Relaxed point defects in ScPd2Zn (I4/mmm)

Each is one defect in a periodic cell, named by the atoms that it adds and removes. Nearby atoms may have rearranged, and its site needn't be the most stable one. Unless it was free, the lattice is the bulk crystal's, which may come from another functional.

One Sc vacancy (Pd24Sc11Zn12), relaxed in r2SCAN:
47
Lattice="-4.116 4.116 -7.3648 -6.1739 -6.1739 -3.6824 -6.1739 6.1739 3.6824" pbc="T T T"
Pd -10.283 -0.064 -9.258
Zn -10.277 -2.062 -7.37
Sc -8.232 -0.009 -7.393
Zn -10.29 2.038 -7.413
Zn -6.116 2.116 -7.364
Sc -8.231 4.114 -7.352
Pd -4.105 2.101 -5.561
Pd -14.451 4.107 -5.56
Pd -6.102 4.11 -5.581
Pd -8.233 -2.052 -5.498
Pd -10.289 0.001 -5.524
Pd -6.174 0.002 -5.54
Pd -12.351 2.047 -5.549
Pd -8.238 2.039 -5.529
Pd -10.302 4.099 -5.52
Pd -12.357 6.175 -5.528
Pd -8.229 6.177 -5.523
Zn -8.177 -4.165 -3.682
Sc -6.169 -2.047 -3.675
Zn -4.097 0.023 -3.681
Sc -6.154 2.075 -3.719
Sc -2.058 2.058 -3.682
Zn -12.367 4.093 -3.683
Zn -8.22 4.101 -3.733
Sc -10.295 6.163 -3.69
Sc -6.166 6.158 -3.719
Zn -8.287 8.281 -3.683
Sc -10.298 -2.042 -3.646
Zn -8.244 0.015 -3.632
Sc -10.31 2.041 -3.646
Pd -8.231 6.168 -1.867
Pd -8.235 -2.061 -1.842
Pd -4.107 -2.059 -1.837
Pd -10.362 0.006 -1.784
Pd -6.162 0.017 -1.845
Pd -2.013 0.009 -1.805
Pd -12.359 2.015 -1.804
Pd -8.225 2.077 -1.835
Pd -4.113 2.068 -1.816
Pd -10.289 4.114 -1.825
Pd -6.175 4.115 -1.841
Sc -8.233 0.002 -0.013
Zn -10.348 2 -0.001
Zn -6.174 2.078 0.048
Sc -8.232 4.125 0.028
Zn -6.187 6.178 0.005
Pd -6.181 4.18 1.893

One Zn vacancy (Pd24Sc12Zn11), relaxed in r2SCAN:
47
Lattice="-4.116 4.116 -7.3648 -6.1739 -6.1739 -3.6824 -6.1739 6.1739 3.6824" pbc="T T T"
Pd -10.285 -0.005 -9.27
Sc -8.338 -0.101 -7.356
Zn -14.367 2.021 -7.388
Zn -6.216 2.024 -7.392
Sc -12.337 4.113 -7.364
Sc -8.235 4.107 -7.36
Sc -12.236 -0.106 -7.349
Zn -10.285 2.045 -7.34
Pd -4.121 2.059 -5.608
Pd -14.411 4.118 -5.605
Pd -6.167 4.11 -5.587
Pd -8.239 -2.052 -5.46
Pd -6.188 0.012 -5.528
Pd -12.36 2.046 -5.521
Pd -8.218 2.046 -5.519
Pd -10.287 4.111 -5.516
Pd -8.207 6.15 -5.492
Pd -12.375 6.164 -5.511
Pd -10.285 -0.001 -5.439
Sc -6.171 -2.049 -3.687
Zn -8.19 0.034 -3.655
Zn -4.121 0.013 -3.707
Sc -10.286 2.064 -3.685
Sc -6.068 2.159 -3.691
Sc -2.169 2.164 -3.698
Zn -12.369 4.118 -3.697
Zn -8.211 4.114 -3.668
Sc -10.293 6.168 -3.68
Sc -10.282 -2.053 -3.625
Pd -2.089 0.019 -1.869
Pd -12.373 2.082 -1.873
Pd -8.205 2.068 -1.854
Pd -8.201 -2.077 -1.813
Pd -4.131 -2.075 -1.833
Pd -10.276 0.011 -1.842
Pd -6.159 0.017 -1.85
Pd -4.121 2.063 -1.777
Pd -10.293 4.121 -1.849
Pd -6.169 4.114 -1.76
Pd -8.22 6.186 -1.844
Zn -6.177 2.049 0.04
Zn -10.287 2.067 -0.04
Zn -2.058 2.058 0
Sc -8.243 4.119 -0.001
Zn -6.213 6.211 0.023
Pd -6.188 4.105 1.842
Sc -6.181 6.169 3.625
